Relaxed crystal structures

Hg11O4I2BrCl (P1), relaxed in r2SCAN+rVV10:
{"group": "P1", "cell": {"a": 6.556, "b": 7.047, "c": 10.379, "alpha": 101.4, "beta": 94.35, "gamma": 92.55}, "sites": [["Hg", "1a", 0, 0, 0], ["Hg", "1a", 0.0151, 0.4863, 0.1803], ["Hg", "1a", 0.0886, 0.5128, 0.5375], ["Hg", "1a", 0.2047, 0.7515, 0.8576], ["Hg", "1a", 0.271, 0.7849, 0.2222], ["Hg", "1a", 0.2995, 0.2726, 0.3948], ["Hg", "1a", 0.4252, 0.3254, 0.8746], ["Hg", "1a", 0.4682, 0.171, 0.0775], ["Hg", "1a", 0.6462, 0.6306, 0.6968], ["Hg", "1a", 0.8262, 0.0911, 0.3169], ["Hg", "1a", 0.8672, 0.9297, 0.5164], ["O", "1a", 0.3728, 0.5291, 0.7448], ["O", "1a", 0.4347, 0.0614, 0.2565], ["O", "1a", 0.8591, 0.2062, 0.1394], ["O", "1a", 0.9203, 0.7337, 0.6511], ["I", "1a", 0.3829, 0.9714, 0.5976], ["I", "1a", 0.9118, 0.2883, 0.7939], ["Br", "1a", 0.6472, 0.7332, 0.0469], ["Cl", "1a", 0.6621, 0.5072, 0.3651]]}

Na6O2IBr (Fm-3m), relaxed in r2SCAN+rVV10:
{"group": "Fm-3m", "cell": {"a": 9.14}, "sites": [["I", "4a", 0, 0, 0], ["Br", "4b", 0.5, 0.5, 0.5], ["O", "8c", 0.25, 0.25, 0.25], ["Na", "24d", 0, 0.25, 0.25]]}

RuC2O2I2 (C2/c), relaxed in r2SCAN+rVV10:
{"group": "C2/c", "cell": {"a": 12.715, "b": 7.618, "c": 6.766, "beta": 97.5}, "sites": [["Ru", "4e", 0, 0.1437, 0.25], ["I", "8f", 0.8737, 0.8844, 0.3964], ["C", "8f", 0.9201, 0.3131, 0.3579], ["O", "8f", 0.8747, 0.4197, 0.4314]]}

RuC2O2I2 (P-1), relaxed in r2SCAN+rVV10:
{"group": "P-1", "cell": {"a": 7.04, "b": 7.635, "c": 6.833, "alpha": 92.73, "beta": 99.09, "gamma": 62.23}, "sites": [["Ru", "2i", 0.8667, 0.1479, 0.2368], ["I", "2i", 0.9387, 0.7918, 0.41], ["I", "2i", 0.277, -0.0388, 0.1168], ["C", "2i", 0.5996, 0.2661, 0.3254], ["C", "2i", 0.8148, 0.3824, 0.1197], ["O", "2i", 0.4377, 0.3409, 0.3852], ["O", "2i", 0.7746, 0.5287, 0.0433]]}

OsC2O2I2 (P-1), relaxed in r2SCAN+rVV10:
{"group": "P-1", "cell": {"a": 7.019, "b": 7.659, "c": 6.816, "alpha": 93.06, "beta": 98.88, "gamma": 62.08}, "sites": [["Os", "2i", 0.8604, 0.1532, 0.2376], ["I", "2i", 0.9403, 0.794, 0.407], ["I", "2i", 0.2746, 0.9634, 0.117], ["C", "2i", 0.5913, 0.27, 0.327], ["C", "2i", 0.8088, 0.3881, 0.1227], ["O", "2i", 0.4285, 0.3426, 0.3889], ["O", "2i", 0.7714, 0.5335, 0.0464]]}

OsC2O2I2 (P21/c), relaxed in r2SCAN+rVV10:
{"group": "P2_1/a", "cell": {"a": 7.39, "b": 14.667, "c": 6.811, "beta": 114.34}, "sites": [["Os", "4e", 0.0578, 0.072, 0.2763], ["I", "4e", 0.1709, 0.9055, 0.5004], ["I", "4e", 0.7395, 0.9799, 0.9582], ["C", "4e", 0.277, 0.1288, 0.4866], ["C", "4e", 0.9715, 0.1804, 0.1262], ["O", "4e", 0.4131, 0.1646, 0.6141], ["O", "4e", 0.9186, 0.2483, 0.036]]}

OsC2O2I2 (P-1), relaxed in r2SCAN+rVV10:
{"group": "P-1", "cell": {"a": 7.405, "b": 14.719, "c": 6.804, "alpha": 89.98, "beta": 114.51, "gamma": 83.7}, "sites": [["Os", "2i", 0.0343, 0.0723, 0.2654], ["Os", "2i", 0.5736, 0.4268, 0.2834], ["I", "2i", 0.2005, 0.9072, 0.5146], ["I", "2i", 0.7455, 0.9764, 0.9602], ["I", "2i", 0.6475, 0.5934, 0.4886], ["I", "2i", 0.2334, 0.5213, 0.9531], ["C", "2i", 0.2335, 0.1318, 0.4697], ["C", "2i", 0.9165, 0.1786, 0.0921], ["C", "2i", 0.8065, 0.3664, 0.4973], ["C", "2i", 0.5031, 0.3199, 0.1411], ["O", "2i", 0.3569, 0.1688, 0.5951], ["O", "2i", 0.8452, 0.2439, -0.0175], ["O", "2i", 0.9515, 0.3281, 0.6256], ["O", "2i", 0.4557, 0.2535, 0.0555]]}

OsC2O2I2 (Fdd2), relaxed in r2SCAN+rVV10:
{"group": "Fdd2", "cell": {"a": 12.138, "b": 13.144, "c": 7.774}, "sites": [["Os", "8a", 0, 0, 0], ["I", "16b", 0.1344, 0.0717, 0.2738], ["C", "16b", 0.0892, 0.0599, 0.8359], ["O", "16b", 0.1415, 0.1002, 0.7332]]}

OsC2O2I2 (Cc), relaxed in r2SCAN+rVV10:
{"group": "Cc", "cell": {"a": 7.797, "b": 13.116, "c": 7.104, "beta": 121.56}, "sites": [["Os", "4a", 0, 0.8787, 0], ["I", "4a", 0.8485, 0.9443, 0.2659], ["I", "4a", 0.6016, 0.802, 0.7268], ["C", "4a", 0.2405, 0.9448, 0.1849], ["C", "4a", 0.0913, 0.8254, 0.8266], ["O", "4a", 0.3861, 0.9898, 0.2957], ["O", "4a", 0.1542, 0.7897, 0.7272]]}

OsC2O2IBr (Cc), relaxed in r2SCAN+rVV10:
{"group": "Cc", "cell": {"a": 7.684, "b": 12.669, "c": 7.114, "beta": 123.43}, "sites": [["Os", "4a", 0, 0.8728, 0], ["I", "4a", 0.8495, 0.9458, 0.2602], ["Br", "4a", 0.608, 0.7979, 0.7386], ["C", "4a", 0.2524, 0.939, 0.1839], ["C", "4a", 0.0858, 0.8167, 0.8235], ["O", "4a", 0.4069, 0.9839, 0.2925], ["O", "4a", 0.145, 0.7819, 0.7196]]}

OsC2O2I2 (Pbca), relaxed in r2SCAN:
{"group": "Pbca", "cell": {"a": 13.809, "b": 15.673, "c": 6.861}, "sites": [["Os", "8c", 0.1458, 0.3215, 0.0752], ["I", "8c", 0.0325, 0.1938, 0.2533], ["I", "8c", 0.2579, 0.1919, 0.9001], ["C", "8c", 0.0661, 0.4043, 0.1834], ["C", "8c", 0.2245, 0.403, 0.9594], ["O", "8c", 0.0158, 0.4557, 0.2468], ["O", "8c", 0.2729, 0.4536, 0.887]]}

OsC2O2I2 (Pbca), relaxed in r2SCAN+rVV10:
{"group": "Pbca", "cell": {"a": 12.954, "b": 15.207, "c": 6.777}, "sites": [["Os", "8c", 0.1406, 0.3245, 0.0796], ["I", "8c", 0.0206, 0.1923, 0.2544], ["I", "8c", 0.2584, 0.1884, 0.9102], ["C", "8c", 0.0538, 0.4093, 0.186], ["C", "8c", 0.2261, 0.4074, 0.9619], ["O", "8c", 0.9975, 0.4607, 0.2485], ["O", "8c", 0.2793, 0.4581, 0.8875]]}
